Relaxed structures from a DFT study of these cases:
- Sn on Ga's site with added H near the interface of amorphous Al2O3 on amorphous InGa3Zn2O8
- Sn on Ga's site near the interface of amorphous Al2O3 on amorphous InGa3Zn2O8

They can include metastable forms and reference structures, such as a clean host or a free molecule. Learned potentials proposed many of the starting structures, and made any amorphous part.

A periodic cell (Al52Ga29HIn10O158SnZn20, charge +2), relaxed in HSE06:
271
Lattice="11 0 0 0 11 0 0 0 25.3497" pbc="T T T"
Ga 8.403 3.924 0.107
O 0.33 9.87 0.221
In 2.609 3.899 0.347
Zn 3.62 0.699 0.663
O 7.815 9.086 0.652
O 5.721 7.152 0.935
Ga 9.652 9.018 0.889
Zn 8.168 1.029 1.002
Ga 5.569 5.169 0.97
Ga 3.374 7.298 1.011
O 3.715 5.46 1.128
O 5.832 3.211 1.19
O 8.989 5.369 1.174
In 10.984 6.147 1.202
O 1.492 7.67 1.165
O 9.112 2.741 1.452
Zn 0.135 2.849 1.624
O 3.317 10.074 1.64
O 0.509 0.968 1.718
O 3.051 2.353 1.677
Zn 1.479 9.656 1.834
O 6.58 0.612 2.043
O 9.213 10.618 1.969
O 0.699 4.5 2.41
O 9.937 7.755 2.362
Ga 6.088 2.215 2.685
Zn 8.364 6.383 2.734
O 6.025 5.404 2.832
O 3.906 7.784 2.765
In 7.342 9.859 2.826
Ga 10.479 0.314 3.119
Zn 8.912 3.593 3.127
Ga 5.65 7.226 3.088
O 7.327 7.871 3.345
Ga 3.849 9.839 3.354
Ga 2.903 2.046 3.454
O 0.478 9.763 3.577
O 2.927 0.359 4.038
O 4.726 2.58 3.959
O 7.378 2.614 4
Ga 10.773 8.043 4
O 5.548 9.881 4.002
Zn 4.827 4.658 4.075
Ga 1.322 4.865 4.102
O 1.095 6.772 4.056
O 10.047 1.74 4.222
O 8.969 5.149 4.175
Zn 2.97 7.185 4.524
O 1.794 2.937 4.572
O 8.443 10.656 4.576
O 3.13 5.186 4.787
Ga 8.315 1.434 5.138
O 5.168 7.218 5.083
O 3.224 9.021 5.067
Zn 1.766 10.324 5.12
H 8.024 10.094 5.281
Ga 5.195 9.023 5.626
Ga 5.522 2.48 5.68
Zn 10.945 2.704 5.716
O 10.074 7.915 5.701
O 5.973 4.325 5.782
O 0.591 4.608 5.853
In 8.036 4.556 5.892
O 6.71 1.213 6.259
O 7.104 9.331 6.296
O 0.459 10.386 6.436
O 8.924 2.721 6.457
In 2.542 3.926 6.54
Zn 10.863 6.203 6.532
Zn 5.202 6.082 6.638
O 4.053 2.453 6.8
In 8.3 7.754 6.92
O 4.747 10.081 7.147
O 9.04 5.775 7.234
O 1.25 7.187 7.434
Ga 0.343 8.803 7.44
O 1.001 2.481 7.467
O 6.495 7.022 7.687
Sn 6.655 10.629 7.747
Zn 1.165 0.543 7.759
O 3.797 5.226 7.774
O 8.561 0.305 8.178
O 9.662 8.662 8.31
Ga 3.397 9.685 8.448
Ga 4.308 1.755 8.474
In 7.947 2.339 8.452
O 6.903 4.135 8.582
O 1.527 9.596 8.699
O 3.053 0.518 8.793
O 6.018 1.234 8.847
Zn 2.601 6.799 8.771
Ga 5.161 4.573 9.011
O 4.022 8.108 8.979
Ga 0.226 2.839 9.142
Zn 8.684 5.286 9.164
O 9.51 3.411 9.445
O 0.037 0.953 9.615
In 5.983 7.707 9.639
O 6.578 9.733 9.584
O 4.241 3.113 9.696
Ga 9.392 0.005 9.842
O 1.497 3.971 9.848
O 10.392 6.32 10.039
Ga 9.523 7.902 9.987
O 7.926 6.957 10.073
O 5.064 5.873 10.242
Zn 1.678 0.004 10.283
O 8.183 1.198 10.638
Zn 6.374 0.338 10.727
O 2.29 6.8 10.82
Ga 2.871 3.271 10.904
O 9.743 9.509 10.962
O 2.838 9.8 11.211
In 0.683 5.393 11.267
O 2.263 1.632 11.46
Ga 4.09 6.332 11.748
In 9.131 2.666 11.767
Zn 7.638 6.309 11.935
Ga 2.144 8.328 11.973
O 5.229 1.033 12.091
O 10.935 3.571 12.101
O 3.358 4.57 12.121
O 5.873 7.349 12.088
O 8.112 4.482 12.184
Zn 3.57 0.143 12.438
O 10.223 1.047 12.835
Ga 1.002 1.445 12.854
Ga 9.781 9.123 12.871
O 8.375 7.919 12.953
O 0.537 8.302 12.966
O 3.398 7.493 13.072
O 0.622 5.649 13.336
Ga 6.129 1.84 13.457
Ga 6.605 8.394 13.484
O 1.933 10.971 13.511
O 7.976 2.11 13.648
O 5.945 3.662 13.684
Zn 4.077 4.103 13.809
O 6.541 10.178 13.795
Al 0.145 4.055 13.904
Al 7.782 4.064 13.878
O 1.359 2.748 14.028
Al 0.685 7.072 14.306
O 9.695 10.031 14.457
Ga 9.409 0.947 14.614
O 9.499 3.999 14.599
O 7.468 5.628 14.763
Al 3.718 7.516 14.895
O 4.187 5.716 15.019
O 5.763 7.638 15.036
O 3.39 9.32 15.122
O 5.499 1.395 15.178
Al 2.027 10.47 15.177
O 2.063 6.825 15.318
O 10.303 7.298 15.324
Al 6.47 10.895 15.377
O 3.286 3.441 15.541
Al 5.863 5.815 15.625
Al 8.739 6.519 15.737
Al 1.492 2.511 15.823
O 0.821 4.295 15.815
O 8.074 0.391 15.945
O 10.546 1.913 15.878
Al 2.518 5.142 15.862
Al 9.961 9.007 15.964
O 0.692 9.657 16.046
O 2.316 0.959 16.053
O 8.281 8.247 16.098
Al 4.796 2.733 16.209
Al 9.831 3.568 16.387
O 5.843 4.156 16.489
O 5.757 9.807 16.529
Al 6.624 8.239 16.736
Al 4.096 9.371 16.759
O 9.023 5.195 16.915
O 8.141 2.887 16.971
O 4.087 7.644 16.982
O 6.737 6.407 17.151
Al 7.366 4.438 17.368
Al 8.05 1.233 17.507
O 2.633 5.305 17.6
O 4.367 1.97 17.692
O 2.943 10.208 17.662
O 1.615 2.588 17.765
Al 1.189 9.636 17.78
Al 2.752 1.037 17.929
Al 2.924 6.977 18.137
O 10.272 9.14 18.116
O 10.401 3.489 18.189
O 1.476 7.97 18.225
O 6.612 0.635 18.328
Al 1.286 4.344 18.371
O 9.45 0.84 18.509
O 6.93 8.559 18.462
O 0.985 0.234 18.586
Al 0.01 1.826 18.55
O 0.217 5.738 18.6
Al 9.556 5.077 18.946
Al 7.345 6.862 18.924
Al 10.842 7.45 18.952
O 7.595 4.814 19.079
O 9.09 6.88 19.064
Al 5.213 1.574 19.223
Al 6.48 10.091 19.383
Al 9.555 10.267 19.361
O 3.484 0.942 19.688
O 4.835 9.376 19.662
O 3.561 6.819 19.753
O 6.037 2.951 20.116
O 2.025 4.252 20.061
O 6.064 6.473 20.089
O 8.058 10.072 20.236
O 0.593 1.918 20.253
Al 1.102 0.165 20.48
Al 6.243 4.735 20.518
O 5.829 0.497 20.623
Al 5.011 7.854 20.636
O 2.213 9.747 20.6
O 9.89 4.702 20.663
O 0.282 7.515 20.665
Al 3.887 10.48 20.686
Al 3.051 5.525 20.813
O 10.547 10.351 20.781
Al 1.454 3.038 21.236
Al 6.668 1.865 21.45
O 4.484 4.665 21.418
Al 0.151 5.838 21.507
Al 1.832 8.15 21.516
O 6.332 8.587 21.661
O 8.352 2.351 21.939
O 1.899 6.27 21.904
O 3.701 8.17 21.894
Al 7.7 9.569 21.903
O 7.283 4.907 22.025
Al 8.968 4.234 22.118
O 2.826 2.442 22.244
O 1.131 0.408 22.281
O 0.58 4.014 22.368
O 4.055 10.895 22.493
Al 4.257 3.404 22.637
Al 10.742 10.181 22.585
O 9.886 6.054 22.73
O 9.198 9.076 22.738
O 5.745 2.486 22.821
O 7.221 0.082 22.881
Al 2.627 0.811 23.027
O 0.918 8.819 23.019
Al 8.529 1.335 23.404
Al 6.678 5.796 23.44
Al 9.35 7.477 23.517
Al 4.326 7.963 23.5
O 5.133 6.459 23.609
Al 5.508 10.798 23.574
O 10.04 0.485 23.876
O 9.397 3.813 23.883
Al 0.153 3.957 24.028
O 7.694 7.126 24.044
O 5.506 9.146 24.234
O 4.17 3.534 24.392
O 2.206 0.554 24.675
Al 5.794 2.601 24.74
O 2.986 8.025 24.655
Al 1.161 8.375 24.745
O 7.634 2.047 24.772
O 6.734 4.618 24.818
O 5.153 0.923 24.863
O 0.619 2.579 25.034
O 1.014 5.123 25.017
O 10.362 7.675 24.973
Al 6.66 8.115 25.131
Al 0.506 0.729 25.179

A periodic cell (Al52Ga29HIn10O158SnZn20, charge +1, net moment 1 μB), relaxed in HSE06:
271
Lattice="11 0 0 0 11 0 0 0 25.3497" pbc="T T T"
Ga 8.376 3.853 0.184
O 7.863 9.333 0.228
O 0.289 9.879 0.249
In 2.542 3.871 0.401
Zn 7.527 0.292 0.604
Zn 3.621 0.64 0.643
O 5.647 7.174 0.765
Ga 5.548 5.212 0.923
Ga 9.603 9.05 0.875
Ga 3.41 7.306 1.005
O 3.693 5.446 1.116
O 8.946 5.404 1.128
O 5.79 3.145 1.187
In 10.961 6.138 1.152
O 1.496 7.681 1.16
O 9.022 2.769 1.551
Zn 10.957 2.849 1.642
O 0.394 0.961 1.741
O 2.985 2.264 1.657
O 3.296 10.091 1.732
Zn 1.455 9.663 1.851
O 6.286 0.304 2.094
O 9.028 10.494 2.105
O 0.757 4.465 2.306
O 9.869 7.728 2.253
Ga 6.014 2.023 2.585
Zn 8.322 6.359 2.743
O 5.973 5.43 2.775
O 3.915 7.791 2.786
Ga 10.334 0.316 3.109
Zn 8.628 3.601 3.183
O 7.245 7.902 3.171
Ga 5.598 7.193 3.285
In 7.308 9.934 3.299
Ga 2.777 1.933 3.424
Ga 3.819 9.815 3.452
O 0.4 9.753 3.551
O 4.616 2.431 3.847
Zn 4.734 4.466 3.835
O 7.28 2.361 3.876
O 1.04 6.72 3.908
Ga 10.747 7.999 3.858
Ga 1.286 4.812 4.035
O 2.818 0.282 4.141
O 8.666 5.127 4.25
O 9.974 1.675 4.332
O 5.456 9.76 4.277
Zn 2.868 7.116 4.434
O 1.72 2.896 4.54
O 3.106 5.136 4.626
O 8.477 10.546 4.931
O 3.076 8.909 5.142
Ga 8.232 1.414 5.172
O 5.106 7.105 5.174
Zn 1.6 10.238 5.16
O 9.851 7.719 5.402
Ga 5.372 2.353 5.574
O 5.83 4.154 5.588
Zn 10.615 2.902 5.763
O 0.46 4.642 5.751
Ga 4.935 8.859 5.833
O 6.576 1.094 6.079
In 7.747 4.87 6.1
Zn 4.673 5.658 6.407
O 0.165 10.084 6.4
O 8.689 2.806 6.468
In 2.33 3.721 6.49
Zn 10.67 6.247 6.519
In 8.924 9.181 6.453
O 3.963 2.328 6.789
O 6.775 8.664 6.947
O 4.692 10.291 7.063
O 9.051 5.699 7.406
O 0.82 2.394 7.483
O 1.169 7.097 7.469
O 3.309 5.109 7.627
Sn 6.615 10.674 7.598
Zn 0.217 0.524 7.694
O 6.151 5.729 7.711
Ga 0.653 8.769 7.691
O 9.262 0.473 8.305
O 9.888 8.719 8.309
O 4.018 8.072 8.378
Ga 4.468 1.87 8.477
In 8.212 2.346 8.537
Ga 3.564 9.825 8.493
O 1.714 10.006 8.514
O 6.265 1.381 8.714
Zn 2.644 6.601 8.72
In 6.009 7.546 8.738
Ga 5.611 4.687 9.199
Zn 8.872 5.175 9.223
O 3.732 0.474 9.323
Ga 0.464 2.84 9.28
O 7.281 4.003 9.399
O 4.441 3.297 9.632
O 9.772 3.381 9.581
O 6.325 9.905 9.665
O 0.305 1.056 9.937
O 1.636 4.091 9.903
Ga 9.384 8.046 9.913
O 7.614 7.64 10.038
H 6.96 9.256 10.045
Ga 9.649 0.175 10.137
O 4.98 6.152 10.12
Zn 2 0.187 10.262
O 9.885 6.365 10.455
O 1.923 6.972 10.606
Zn 6.343 0.631 10.66
O 8.247 1.243 10.696
Ga 3.086 3.446 10.888
O 9.832 9.551 11.011
O 2.926 9.778 11.197
In 0.602 5.491 11.254
O 2.472 1.825 11.516
In 9.186 2.787 11.774
Zn 7.904 6.422 11.784
Ga 4.542 6.366 11.895
Ga 2.185 8.291 11.892
O 0.015 3.651 12.129
O 3.624 4.7 12.113
O 5.306 1.131 12.156
O 8.212 4.577 12.235
Zn 3.669 0.155 12.413
O 6.145 6.997 12.49
O 10.312 1.116 12.804
Ga 1.101 1.559 12.796
Ga 9.915 9.165 12.9
O 3.514 7.513 12.967
O 8.543 7.942 12.987
O 0.659 8.385 13.036
O 0.662 5.731 13.347
O 2.012 0.064 13.473
Ga 6.225 1.912 13.509
Ga 6.802 8.324 13.624
O 8.069 2.17 13.675
O 6.034 3.724 13.751
Zn 4.146 4.129 13.835
O 6.604 10.114 13.834
Al 0.211 4.134 13.928
Al 7.851 4.167 13.908
O 1.404 2.813 14.043
Al 0.735 7.137 14.339
O 9.753 10.092 14.475
Ga 9.472 1 14.598
O 9.566 4.08 14.636
Al 3.783 7.553 14.83
O 7.531 5.673 14.858
O 4.243 5.758 15.023
O 5.803 7.671 15.135
O 3.441 9.347 15.098
Al 2.075 10.514 15.127
O 5.568 1.415 15.199
O 2.144 6.873 15.297
O 10.365 7.347 15.389
Al 6.521 10.893 15.382
O 3.35 3.476 15.548
Al 5.905 5.853 15.669
Al 1.541 2.553 15.822
O 0.895 4.353 15.833
Al 8.807 6.558 15.795
O 8.117 0.424 15.948
O 10.59 1.961 15.886
Al 2.586 5.19 15.87
O 2.357 0.992 16.038
Al 10 9.065 15.997
O 0.755 9.692 16.025
O 8.304 8.284 16.107
Al 4.851 2.757 16.222
Al 9.857 3.6 16.404
O 5.865 4.194 16.532
O 5.795 9.846 16.566
Al 4.132 9.392 16.749
Al 6.647 8.264 16.783
O 8.169 2.927 16.981
O 9.07 5.229 16.971
O 4.125 7.682 17.031
O 6.773 6.429 17.212
Al 7.394 4.48 17.392
Al 8.065 1.266 17.505
O 2.669 5.343 17.613
O 2.983 10.241 17.648
O 4.401 1.993 17.695
O 1.655 2.615 17.758
Al 1.24 9.668 17.754
Al 2.786 1.064 17.914
O 10.285 9.174 18.07
O 10.447 3.518 18.19
Al 2.951 7.015 18.156
O 1.497 8.007 18.237
O 6.641 0.665 18.35
Al 1.305 4.376 18.355
O 9.479 0.873 18.487
Al 0.043 1.847 18.523
O 6.957 8.579 18.505
O 1.01 0.255 18.564
O 0.241 5.775 18.595
Al 9.582 5.111 18.947
Al 7.364 6.878 18.967
Al 10.866 7.48 18.957
O 7.619 4.835 19.109
O 9.114 6.917 19.087
Al 5.235 1.591 19.229
Al 9.571 10.299 19.33
Al 6.486 10.107 19.412
O 4.826 9.394 19.647
O 3.494 0.968 19.677
O 3.565 6.83 19.777
O 6.063 2.953 20.13
O 2.007 4.272 20.067
O 6.07 6.481 20.118
O 0.596 1.926 20.232
O 8.085 10.138 20.225
Al 1.106 0.178 20.459
Al 6.252 4.735 20.532
O 5.823 0.503 20.634
Al 5.014 7.874 20.633
O 2.213 9.761 20.584
O 9.902 4.724 20.659
O 0.297 7.522 20.676
O 10.564 10.341 20.749
Al 3.878 10.499 20.666
Al 3.054 5.526 20.823
Al 1.431 3.05 21.231
O 4.475 4.634 21.404
Al 6.68 1.862 21.469
Al 0.155 5.844 21.519
Al 1.84 8.167 21.521
O 6.354 8.654 21.593
O 8.359 2.362 21.945
O 1.903 6.268 21.924
O 3.7 8.201 21.888
Al 7.733 9.606 21.879
O 7.294 4.891 22.031
Al 8.988 4.24 22.127
O 2.795 2.458 22.248
O 1.115 0.424 22.256
O 0.523 3.989 22.372
O 4.02 10.935 22.468
Al 10.744 10.186 22.566
Al 4.234 3.402 22.653
O 9.875 6.028 22.744
O 9.213 9.062 22.695
O 5.727 2.477 22.834
O 7.227 0.107 22.857
Al 2.589 0.827 23.027
O 0.933 8.844 23.021
Al 8.56 1.383 23.43
Al 6.67 5.76 23.445
O 5.111 6.41 23.48
Al 9.333 7.473 23.508
Al 4.297 7.917 23.49
Al 5.489 10.792 23.486
O 10.048 0.478 23.854
O 9.351 3.745 23.912
Al 0.115 3.932 24.04
O 7.675 7.106 24.025
O 5.47 9.142 24.145
O 4.119 3.479 24.413
O 2.974 8.016 24.648
O 2.175 0.533 24.677
Al 5.771 2.587 24.745
O 7.603 1.928 24.831
O 6.703 4.564 24.82
Al 1.145 8.38 24.753
O 5.2 0.851 24.868
O 10.358 7.689 24.942
O 0.996 5.121 24.974
Al 6.649 8.165 25.049
O 0.587 2.569 25.058
Al 0.467 0.732 25.202

A periodic cell (Al52Ga29HIn10O158SnZn20), relaxed in HSE06:
271
Lattice="11 0 0 0 11 0 0 0 25.3497" pbc="T T T"
Ga 8.357 3.886 0.18
O 7.84 9.323 0.182
O 0.263 9.874 0.223
In 2.516 3.867 0.401
Zn 7.571 0.307 0.637
Zn 3.582 0.654 0.655
O 5.61 7.163 0.718
Ga 5.511 5.212 0.913
Ga 9.572 9.045 0.859
Ga 3.36 7.31 0.999
O 8.919 5.438 1.117
O 3.655 5.451 1.101
O 5.725 3.156 1.16
In 10.941 6.147 1.18
O 1.46 7.69 1.155
O 9.007 2.796 1.519
O 2.916 2.267 1.67
Zn 10.949 2.811 1.683
O 3.257 10.094 1.72
O 0.328 0.916 1.762
Zn 1.395 9.752 1.861
O 8.985 10.518 2.008
O 6.27 0.335 2.098
O 0.696 4.462 2.34
O 9.845 7.75 2.267
Ga 5.998 2.063 2.57
Zn 8.288 6.37 2.743
O 5.953 5.44 2.75
O 3.882 7.801 2.756
O 7.207 7.918 3.111
Ga 10.203 0.314 3.173
Zn 8.711 3.632 3.186
Ga 5.564 7.202 3.269
In 7.285 9.945 3.291
Ga 3.815 9.799 3.433
Ga 2.763 1.952 3.452
O 0.357 9.782 3.559
O 4.598 2.456 3.833
O 7.265 2.474 3.821
Zn 4.734 4.498 3.861
O 0.995 6.739 3.936
Ga 10.703 8.028 3.89
O 2.843 0.283 4.127
Ga 1.241 4.818 4.06
O 9.955 1.888 4.224
O 8.677 5.173 4.26
O 5.448 9.691 4.265
Zn 2.854 7.095 4.434
O 1.688 2.873 4.59
O 3.059 5.101 4.603
O 8.701 10.701 4.656
Ga 8.218 1.507 5.089
O 4.984 7.031 5.095
O 3.06 8.902 5.14
Zn 1.611 10.242 5.12
O 9.827 7.869 5.468
Ga 5.378 2.34 5.552
O 5.84 4.148 5.583
Zn 10.613 2.946 5.782
O 0.455 4.681 5.786
Ga 4.891 8.81 5.849
O 6.576 1.03 5.912
In 7.752 4.888 6.113
Zn 4.714 5.649 6.434
O 0.226 10.135 6.411
O 8.684 2.801 6.468
In 2.35 3.746 6.499
Zn 10.655 6.333 6.517
In 9.073 9.501 6.491
O 3.996 2.343 6.791
O 6.425 8.486 6.931
O 4.685 10.375 7.043
O 9.087 5.675 7.412
Sn 6.706 10.541 7.447
O 0.893 2.441 7.545
O 1.198 7.141 7.451
O 3.314 5.143 7.628
Zn 0.423 0.567 7.706
O 6.186 5.671 7.733
Ga 0.717 8.812 7.729
O 9.548 0.57 8.372
Ga 4.573 1.821 8.438
O 9.984 8.767 8.37
In 8.288 2.297 8.543
O 3.96 8.104 8.506
Ga 3.635 9.875 8.496
O 1.761 10.114 8.508
O 6.367 1.304 8.6
Zn 2.636 6.616 8.731
In 5.975 7.525 8.75
Ga 5.689 4.647 9.225
Zn 8.909 5.165 9.226
Ga 0.514 2.838 9.349
O 3.831 0.488 9.387
O 7.347 3.952 9.436
O 4.514 3.257 9.611
O 9.821 3.388 9.606
O 6.395 9.864 9.594
O 1.695 4.097 9.945
Ga 9.42 8.04 9.915
O 7.653 7.59 10.016
H 7.025 9.223 9.99
O 5.024 6.111 10.132
Ga 9.77 0.191 10.188
O 0.408 1.134 10.197
Zn 2.092 0.214 10.306
O 9.918 6.357 10.474
Zn 6.381 0.577 10.583
O 1.931 6.979 10.632
O 8.293 1.214 10.683
Ga 3.172 3.441 10.875
O 9.859 9.546 11.046
O 2.963 9.779 11.238
In 0.632 5.48 11.273
O 2.589 1.855 11.595
In 9.191 2.785 11.76
Zn 7.929 6.418 11.762
Ga 4.569 6.363 11.897
Ga 2.207 8.295 11.911
O 5.382 1.084 12.124
O 0.025 3.641 12.145
O 3.666 4.702 12.114
O 8.225 4.573 12.247
Zn 3.711 0.173 12.438
O 6.17 6.991 12.491
O 10.318 1.123 12.842
Ga 1.112 1.576 12.763
Ga 9.93 9.152 12.915
O 3.534 7.5 12.979
O 8.568 7.915 13.012
O 0.682 8.383 13.067
O 0.676 5.719 13.369
O 2.019 0.076 13.47
Ga 6.246 1.895 13.486
Ga 6.823 8.304 13.63
O 8.08 2.173 13.686
O 6.037 3.704 13.753
Zn 4.15 4.114 13.836
O 6.617 10.09 13.844
Al 0.21 4.123 13.937
Al 7.855 4.151 13.911
O 1.389 2.799 14.061
Al 0.745 7.129 14.356
O 9.751 10.078 14.491
Ga 9.484 0.994 14.603
O 9.57 4.08 14.654
Al 3.791 7.543 14.834
O 7.529 5.654 14.869
O 4.244 5.743 15.033
O 5.804 7.655 15.139
O 3.438 9.339 15.101
Al 2.069 10.508 15.115
O 5.567 1.399 15.179
O 2.153 6.864 15.315
O 10.374 7.332 15.407
Al 6.524 10.881 15.38
O 3.351 3.461 15.548
Al 5.904 5.837 15.673
Al 1.535 2.539 15.829
Al 8.813 6.541 15.791
O 10.588 1.952 15.916
O 0.9 4.343 15.858
Al 2.592 5.175 15.876
O 8.115 0.419 15.951
O 2.35 0.977 16.044
Al 9.999 9.051 16.005
O 0.757 9.681 16.027
O 8.302 8.262 16.114
Al 4.854 2.737 16.209
Al 9.852 3.591 16.415
O 5.862 4.176 16.534
O 5.794 9.835 16.565
Al 6.641 8.248 16.784
Al 4.129 9.387 16.751
O 8.164 2.919 16.992
O 9.062 5.221 16.982
O 4.126 7.678 17.039
O 6.758 6.413 17.221
Al 7.387 4.471 17.397
Al 8.057 1.255 17.508
O 2.67 5.333 17.621
O 4.401 1.974 17.684
O 2.982 10.232 17.656
O 1.654 2.604 17.764
Al 1.242 9.662 17.753
Al 2.782 1.055 17.913
O 10.274 9.164 18.068
O 10.444 3.512 18.197
Al 2.944 7.009 18.154
O 1.49 8 18.236
Al 1.29 4.37 18.344
O 6.634 0.65 18.352
O 9.471 0.864 18.488
Al 0.037 1.837 18.514
O 6.948 8.566 18.507
O 1.001 0.245 18.564
O 0.228 5.772 18.582
Al 9.573 5.105 18.949
Al 7.352 6.867 18.972
Al 10.856 7.473 18.954
O 7.61 4.824 19.114
O 9.102 6.91 19.096
Al 5.228 1.576 19.222
Al 9.56 10.29 19.328
Al 6.471 10.088 19.42
O 4.805 9.383 19.638
O 3.484 0.963 19.672
O 3.548 6.824 19.779
O 6.054 2.936 20.123
O 1.974 4.272 20.068
O 6.049 6.466 20.112
O 0.578 1.917 20.23
O 8.074 10.14 20.223
Al 1.089 0.172 20.46
Al 6.233 4.72 20.526
O 5.802 0.487 20.629
Al 4.995 7.864 20.628
O 2.197 9.758 20.58
O 9.896 4.712 20.659
O 0.29 7.51 20.671
O 10.552 10.328 20.747
Al 3.864 10.493 20.663
Al 3.033 5.518 20.82
Al 1.401 3.046 21.233
O 4.453 4.612 21.382
Al 6.661 1.844 21.471
Al 0.143 5.837 21.525
Al 1.823 8.165 21.522
O 6.347 8.651 21.559
O 8.338 2.355 21.943
O 1.891 6.262 21.928
O 3.682 8.207 21.881
Al 7.714 9.607 21.877
O 7.275 4.881 22.021
Al 8.97 4.237 22.124
O 2.769 2.448 22.238
O 1.093 0.417 22.255
O 0.506 3.984 22.386
O 3.994 10.934 22.463
Al 4.207 3.394 22.642
Al 10.723 10.183 22.569
O 9.851 6.03 22.733
O 9.193 9.059 22.689
O 7.194 0.109 22.843
O 5.701 2.473 22.825
Al 2.564 0.823 23.033
O 0.91 8.838 23.016
Al 8.53 1.381 23.433
Al 6.642 5.752 23.43
O 5.079 6.396 23.425
Al 9.307 7.47 23.505
Al 4.267 7.903 23.485
Al 5.458 10.792 23.493
O 10.018 0.479 23.846
O 9.325 3.748 23.905
O 7.643 7.1 23.997
Al 0.088 3.921 24.056
O 5.443 9.133 24.12
O 4.084 3.481 24.397
O 2.941 8.006 24.634
O 2.139 0.538 24.681
Al 5.74 2.581 24.738
O 7.564 1.918 24.826
O 6.68 4.566 24.807
Al 1.115 8.38 24.757
O 5.143 0.858 24.857
O 10.329 7.681 24.937
O 0.961 5.112 24.992
Al 6.626 8.161 25.031
O 0.554 2.56 25.072
Al 0.427 0.727 25.215
